Relaxed structures: I4/m Zr5Te4(110) on Pm-3m RuAl(100)

4 cells of Zr5Te4(110) on 13 of RuAl(100), with [1-13] along [013]; the film is strained by +1.8% and −4.2% in the plane and +1.3% along its normal. The learned potential PET-MAD placed the film on the substrate, for up to three pairs of terminations. DFT then relaxed up to 6 Å on each side of the interface, with the rest of the substrate held and the rest of the film rigid, and the same atoms of each slab alone.

The interface (52 Al, 52 Ru, 32 Te and 40 Zr atoms), relaxed in r2SCAN+rVV10:
176
Lattice="2.9786 8.9359 0 -11.9146 2.9786 0 0 0 38.4" pbc="T T F"
Al -4.467 1.491 6.765
Al -1.488 1.49 6.765
Al -10.424 4.469 6.765
Al -7.446 4.469 6.765
Al -4.467 4.469 6.765
Al -1.488 4.469 6.765
Al 1.49 4.469 6.765
Al -7.446 7.448 6.765
Al -4.467 7.448 6.765
Al -1.488 7.448 6.765
Al 1.49 7.448 6.765
Al -7.446 10.426 6.765
Al -4.467 10.427 6.765
Ru -8.935 2.977 8.031
Ru -5.957 2.977 8.031
Ru -2.978 2.977 8.031
Ru 0.001 2.977 8.031
Ru -8.935 5.956 8.031
Ru -5.957 5.956 8.031
Ru -2.978 5.956 8.031
Ru 0.001 5.956 8.031
Ru -8.935 8.934 8.031
Ru -5.957 8.934 8.031
Ru -2.978 8.934 8.031
Ru 0.001 8.934 8.031
Ru 2.979 8.934 8.031
Al -4.467 1.489 9.588
Al -1.488 1.489 9.588
Al -10.424 4.468 9.588
Al -7.445 4.468 9.588
Al -4.467 4.468 9.588
Al -1.488 4.468 9.588
Al -10.424 7.446 9.588
Al -7.445 7.446 9.588
Al -4.467 7.446 9.588
Al -1.488 7.446 9.588
Al 1.491 7.446 9.588
Al -7.445 10.425 9.588
Al -4.467 10.425 9.588
Ru 0 0 11.037
Ru -8.936 2.978 11.037
Ru -5.957 2.978 11.037
Ru -2.978 2.978 11.037
Ru 0 2.978 11.037
Ru -8.936 5.957 11.037
Ru -5.957 5.957 11.037
Ru -2.978 5.957 11.037
Ru 0 5.957 11.037
Ru -8.936 8.936 11.037
Ru -5.957 8.936 11.037
Ru -2.978 8.936 11.037
Ru 0 8.936 11.037
Al -4.475 1.494 12.518
Al -1.487 1.502 12.514
Al -10.416 4.47 12.524
Al -7.448 4.459 12.524
Al -4.46 4.469 12.513
Al -1.486 4.469 12.538
Al 1.483 4.461 12.52
Al -7.443 7.444 12.508
Al -4.457 7.448 12.527
Al -1.491 7.436 12.521
Al 1.49 7.454 12.516
Al -7.444 10.429 12.508
Al -4.453 10.418 12.526
Ru -11.908 2.983 14.007
Ru -8.925 2.954 14.009
Ru -5.933 2.982 14.03
Ru -2.991 2.988 14.039
Ru -0.004 2.967 14.023
Ru -2.985 5.948 14.034
Ru -8.926 5.97 14.014
Ru -5.952 5.952 13.997
Ru 0.023 5.965 14.018
Ru -8.926 8.94 13.998
Ru -5.965 8.933 14.004
Ru -2.959 8.925 14.033
Ru -0.001 8.961 14.001
Al -1.51 1.495 15.444
Al -1.468 7.418 15.431
Al -7.479 10.447 15.446
Al 1.446 4.449 15.455
Al -10.341 4.466 15.452
Al -7.496 4.455 15.455
Al -4.467 4.498 15.5
Al -1.423 4.523 15.524
Al -7.419 7.425 15.466
Al 1.526 7.443 15.5
Al -4.529 7.473 15.474
Al -4.424 10.377 15.467
Al -4.467 1.485 15.551
Ru -6.005 2.993 16.909
Ru -8.89 8.873 16.894
Ru 0.027 8.886 16.877
Ru -8.929 2.792 17.031
Ru 0.005 2.808 17.012
Ru -2.874 3.12 16.979
Ru -11.846 3.163 16.974
Ru -6.021 5.936 16.978
Ru -8.978 5.98 17.006
Ru -3.055 6.09 16.989
Ru -5.985 9.072 16.976
Ru 0.045 5.984 17.067
Ru -2.929 8.707 17.089
Te -10.362 7.461 18.638
Zr -4.605 4.411 18.658
Te -7.645 4.499 18.677
Zr -7.26 7.525 18.68
Zr 2.308 7.453 18.755
Zr -2.492 1.444 18.857
Te -5.516 1.604 19.024
Te -0.595 7.61 19.037
Te -4.294 7.219 19.439
Te -6.496 10.22 19.522
Te 0.28 1.215 19.576
Te -1.962 4.183 19.68
Zr -9.45 5.715 20.848
Zr -7.303 2.682 21.003
Zr 0.167 5.625 20.98
Zr -2.224 8.62 21.082
Zr -6.344 5.659 21.339
Zr 1.108 8.623 21.435
Zr -8.599 8.674 21.37
Zr -4.105 2.691 21.461
Zr -3.231 5.672 21.826
Zr -5.449 8.63 21.807
Zr -0.911 2.643 21.879
Zr -10.612 2.697 21.86
Te 1.283 4.117 23.169
Te -8.438 4.184 23.174
Te -0.995 7.093 23.215
Te -3.268 10.115 23.277
Zr -3.365 0.929 23.915
Zr -5.599 3.908 23.915
Zr -7.833 6.887 23.915
Zr 1.847 6.887 23.915
Te -0.438 0.766 23.974
Te -2.672 3.744 23.974
Te -4.906 6.723 23.974
Te -7.14 9.701 23.974
Zr -3.707 2.964 26.611
Te -6.629 3.127 26.556
Zr -5.941 5.943 26.611
Te -8.863 6.106 26.556
Te 0.818 6.106 26.556
Zr -8.175 8.922 26.611
Zr 1.506 8.922 26.611
Te -1.416 9.084 26.556
Te -10.571 2.725 27.358
Te -0.891 2.725 27.358
Te -3.125 5.703 27.358
Te -5.359 8.682 27.358
Zr -8.364 4.171 28.654
Zr 1.317 4.171 28.654
Zr -0.917 7.149 28.654
Zr -3.151 10.128 28.654
Zr -2.975 1.194 29.081
Zr -5.209 4.173 29.081
Zr -7.442 7.151 29.081
Zr 2.238 7.151 29.081
Zr 0.166 1.184 29.614
Zr -2.068 4.163 29.614
Zr -4.302 7.142 29.614
Zr -6.536 10.12 29.614
Te -7.314 2.625 30.912
Te -9.548 5.603 30.912
Te 0.132 5.603 30.912
Te -2.102 8.582 30.912
Zr -4.464 2.41 31.362
Zr -6.698 5.389 31.362
Zr -8.932 8.367 31.362
Zr 0.749 8.367 31.362
Te -1.601 2.208 31.71
Te -3.835 5.187 31.71
Te -6.069 8.165 31.71
Te -8.303 11.144 31.71

The strained slab of I4/m Zr5Te4(110) alone (32 Te and 40 Zr atoms), relaxed in r2SCAN+rVV10:
72
Lattice="2.9786 8.9359 0 -11.9146 2.9786 0 0 0 25.92" pbc="T T F"
Te -5.401 1.615 6.529
Te -7.635 4.594 6.529
Te -9.869 7.572 6.529
Te -0.189 7.572 6.529
Zr -2.52 1.415 6.871
Zr -4.754 4.394 6.871
Zr -6.988 7.373 6.871
Zr -9.222 10.351 6.871
Te 0.326 1.191 7.307
Te -1.907 4.169 7.307
Te -4.142 7.148 7.307
Te -6.375 10.127 7.307
Zr -7.206 2.62 8.64
Zr -9.44 5.599 8.64
Zr 0.24 5.599 8.64
Zr -1.994 8.578 8.639
Zr -4.001 2.64 9.145
Zr -6.235 5.619 9.145
Zr -8.469 8.598 9.145
Zr 1.211 8.597 9.145
Zr -10.494 2.651 9.569
Zr -0.814 2.651 9.569
Zr -3.048 5.629 9.569
Zr -5.282 8.608 9.569
Te -8.326 4.098 10.884
Te 1.355 4.098 10.884
Te -0.879 7.077 10.884
Te -3.113 10.055 10.884
Zr -3.262 0.878 11.617
Zr -5.496 3.857 11.617
Zr -7.73 6.835 11.617
Zr 1.951 6.835 11.617
Te -0.335 0.714 11.676
Te -2.569 3.693 11.676
Te -4.803 6.671 11.676
Te -7.037 9.65 11.676
Zr -3.604 2.913 14.313
Te -6.526 3.076 14.258
Zr -5.837 5.892 14.313
Te -8.76 6.054 14.258
Te 0.921 6.054 14.258
Zr -8.072 8.87 14.313
Zr 1.609 8.87 14.313
Te -1.313 9.033 14.258
Te -10.468 2.673 15.06
Te -0.787 2.673 15.06
Te -3.022 5.652 15.06
Te -5.255 8.631 15.06
Zr -8.261 4.119 16.356
Zr -10.495 7.098 16.356
Zr -0.814 7.098 16.356
Zr -3.048 10.076 16.356
Zr -2.871 1.143 16.783
Zr -5.105 4.121 16.783
Zr -7.339 7.1 16.783
Zr 2.341 7.1 16.783
Zr 0.269 1.133 17.316
Zr -1.965 4.112 17.316
Zr -4.199 7.09 17.316
Zr -6.433 10.069 17.316
Te -7.211 2.573 18.614
Te -9.445 5.552 18.614
Te 0.235 5.552 18.614
Te -1.999 8.53 18.614
Zr -4.361 2.358 19.064
Zr -6.595 5.337 19.064
Zr -8.829 8.316 19.064
Zr 0.852 8.316 19.064
Te -1.498 2.157 19.413
Te -3.732 5.135 19.413
Te -5.966 8.114 19.413
Te -8.2 11.092 19.413
